Relaxed surfaces of Mn5CuGa4 (P4/mmm)

Miller indices refer to the conventional cell with roughly a = 2.8 Å, c = 18.1 Å. A slab's termination, or an adsorbate's site, needn't be the most stable one. Unless it was free, the lattice is the bulk crystal's, which may come from another functional.

A (105) slab (5 Cu, 20 Ga and 25 Mn atoms, net moment 21.3 μB), relaxed in r2SCAN:
50
Lattice="2.7929 0 0 0 22.796 0 0 0 23.2304" pbc="T T F"
Ga 1.396 10.802 7.012
Ga 1.396 15.369 7.008
Ga 1.396 19.943 7.024
Ga 1.396 1.724 7.067
Mn 0 8.503 7.083
Mn 0 13.082 7.136
Mn 0 4.032 7.235
Mn 0 17.658 7.16
Mn 0 22.221 7.181
Cu 1.396 6.245 7.304
Ga 1.396 0.049 9.42
Cu 1.396 4.549 9.389
Mn 0 6.791 9.36
Ga 1.396 9.134 9.352
Mn 0 11.402 9.412
Ga 1.396 13.712 9.37
Mn 0 15.974 9.427
Ga 1.396 18.277 9.387
Mn 0 20.539 9.443
Mn 0 2.341 9.489
Mn 0 5.041 11.53
Cu 1.396 2.844 11.615
Ga 1.396 7.388 11.589
Mn 0 9.676 11.603
Ga 1.396 11.959 11.606
Mn 0 14.242 11.615
Ga 1.396 16.525 11.625
Mn 0 18.807 11.627
Ga 1.396 21.095 11.642
Mn 0 0.646 11.701
Mn 0 3.346 13.742
Cu 1.396 1.139 13.841
Ga 1.396 5.639 13.81
Mn 0 7.945 13.788
Ga 1.396 10.207 13.843
Mn 0 12.51 13.803
Mn 0 17.081 13.819
Ga 1.396 14.772 13.86
Ga 1.396 19.35 13.879
Mn 0 21.693 13.87
Cu 1.396 22.238 15.926
Mn 0 1.656 15.995
Mn 0 6.263 16.05
Mn 0 10.825 16.07
Mn 0 15.402 16.094
Mn 0 19.98 16.147
Ga 1.396 3.963 16.163
Ga 1.396 8.541 16.206
Ga 1.396 13.114 16.223
Ga 1.396 17.682 16.218

A (110) slab (6 Cu, 24 Ga and 30 Mn atoms, net moment 26.2 μB), relaxed in r2SCAN:
60
Lattice="3.9497 0 0 0 18.0181 0 0 0 24.1543" pbc="T T F"
Mn 1.975 0 7.006
Ga 0 1.821 7.039
Mn 1.975 3.643 7.006
Mn 1.975 14.375 7.006
Ga 0 16.197 7.039
Ga 0 5.46 7.062
Mn 1.975 7.314 7.102
Mn 1.975 10.704 7.102
Ga 0 12.558 7.062
Cu 0 9.009 7.415
Mn 0 0 9.093
Ga 1.975 1.815 9.055
Mn 0 3.617 9.098
Ga 1.975 5.415 9.08
Cu 1.975 9.009 9.108
Ga 1.975 12.603 9.08
Mn 0 14.401 9.098
Ga 1.975 16.203 9.055
Mn 0 7.218 9.158
Mn 0 10.8 9.158
Cu 0 9.009 11.048
Mn 1.975 0 11.097
Ga 0 1.8 11.071
Mn 1.975 3.589 11.101
Ga 0 5.403 11.101
Mn 1.975 7.31 11.105
Mn 1.975 10.708 11.105
Ga 0 12.615 11.101
Mn 1.975 14.429 11.101
Ga 0 16.218 11.071
Mn 0 7.31 13.05
Mn 0 10.708 13.05
Mn 0 0 13.057
Ga 1.975 1.8 13.084
Mn 0 3.589 13.053
Ga 1.975 5.403 13.054
Cu 1.975 9.009 13.106
Ga 1.975 12.615 13.054
Mn 0 14.429 13.053
Ga 1.975 16.218 13.084
Mn 1.975 7.218 14.997
Cu 0 9.009 15.046
Mn 1.975 10.8 14.997
Mn 1.975 0 15.062
Ga 0 1.815 15.1
Mn 1.975 3.617 15.056
Ga 0 5.415 15.074
Ga 0 12.603 15.074
Mn 1.975 14.401 15.056
Ga 0 16.203 15.1
Cu 1.975 9.009 16.739
Mn 0 0 17.148
Ga 1.975 1.821 17.115
Mn 0 3.643 17.148
Ga 1.975 5.46 17.092
Mn 0 7.314 17.052
Mn 0 10.704 17.052
Ga 1.975 12.558 17.092
Mn 0 14.375 17.148
Ga 1.975 16.197 17.115

A (103) slab (5 Cu, 20 Ga and 25 Mn atoms, net moment 20.9 μB), relaxed in r2SCAN with the first 20 atoms held:
50
Lattice="2.7929 0 0 0 19.8709 0 0 0 27.8997" pbc="T T F"
Cu 1.396 6.403 11.657
Mn 0 16.338 11.657
Mn 0 4.269 12.205
Ga 1.396 14.109 12.16
Ga 1.396 1.988 12.684
Mn 0 11.879 12.664
Ga 1.396 9.64 13.162
Mn 0 19.62 13.183
Mn 0 7.359 13.642
Ga 1.396 17.39 13.686
Cu 1.396 5.225 14.189
Mn 0 15.16 14.189
Mn 0 3.091 14.737
Ga 1.396 12.931 14.693
Ga 1.396 0.81 15.217
Mn 0 10.701 15.196
Ga 1.396 8.462 15.695
Mn 0 18.442 15.715
Mn 0 6.181 16.174
Ga 1.396 16.212 16.218
Mn 0 6.56 7.27
Ga 1.396 4.292 7.45
Mn 0 2.069 8.069
Ga 1.396 19.697 8.436
Mn 0 9.544 8.57
Mn 0 17.52 9.093
Cu 1.396 7.511 9.186
Ga 1.396 15.269 9.442
Mn 0 5.384 9.735
Ga 1.396 3.154 10.123
Mn 0 13.102 10.081
Ga 1.396 10.854 10.475
Mn 0 0.934 10.662
Mn 0 8.553 11.149
Ga 1.396 18.59 11.13
Cu 1.396 4.047 16.717
Mn 0 13.991 16.703
Ga 1.396 11.752 17.248
Mn 0 1.854 17.281
Mn 0 9.545 17.695
Ga 1.396 19.551 17.95
Ga 1.396 7.286 18.219
Mn 0 17.303 18.282
Mn 0 5.016 18.752
Ga 1.396 15.115 18.92
Cu 1.396 2.916 19.11
Mn 0 12.852 19.279
Ga 1.396 10.654 19.913
Mn 0 8.392 20.264
Ga 1.396 6.155 20.723

A (102) slab (4 Cu, 16 Ga and 20 Mn atoms, net moment 17.2 μB), relaxed in r2SCAN with the first 18 atoms held:
40
Lattice="2.7929 0 0 0 18.8641 0 0 0 26.2843" pbc="T T F"
Mn 0 2.63 10.879
Cu 1.396 8.192 11.141
Mn 0 13.754 11.404
Ga 1.396 0.487 11.677
Mn 0 6.151 11.971
Ga 1.396 11.602 12.199
Mn 0 17.21 12.475
Ga 1.396 3.955 12.752
Mn 0 9.405 12.98
Ga 1.396 15.069 13.273
Mn 0 1.803 13.547
Cu 1.396 7.365 13.809
Mn 0 12.927 14.071
Ga 1.396 18.524 14.345
Mn 0 5.324 14.638
Ga 1.396 10.775 14.866
Mn 0 16.383 15.143
Ga 1.396 3.128 15.42
Mn 0 18.788 7.302
Ga 1.396 16.605 7.828
Mn 0 14.513 8.705
Ga 1.396 1.408 8.977
Mn 0 6.957 9.365
Ga 1.396 12.347 9.394
Ga 1.396 4.752 9.941
Mn 0 17.984 9.908
Mn 0 10.194 10.217
Ga 1.396 15.87 10.596
Mn 0 8.608 15.615
Mn 0 1.023 16.121
Ga 1.396 14.291 16.073
Cu 1.396 6.567 16.431
Mn 0 12.138 16.759
Ga 1.396 17.611 17.056
Mn 0 4.46 17.312
Ga 1.396 10.044 17.674
Ga 1.396 2.394 18.224
Mn 0 7.854 18.267
Mn 0 0.222 18.727
Cu 1.396 5.798 18.937
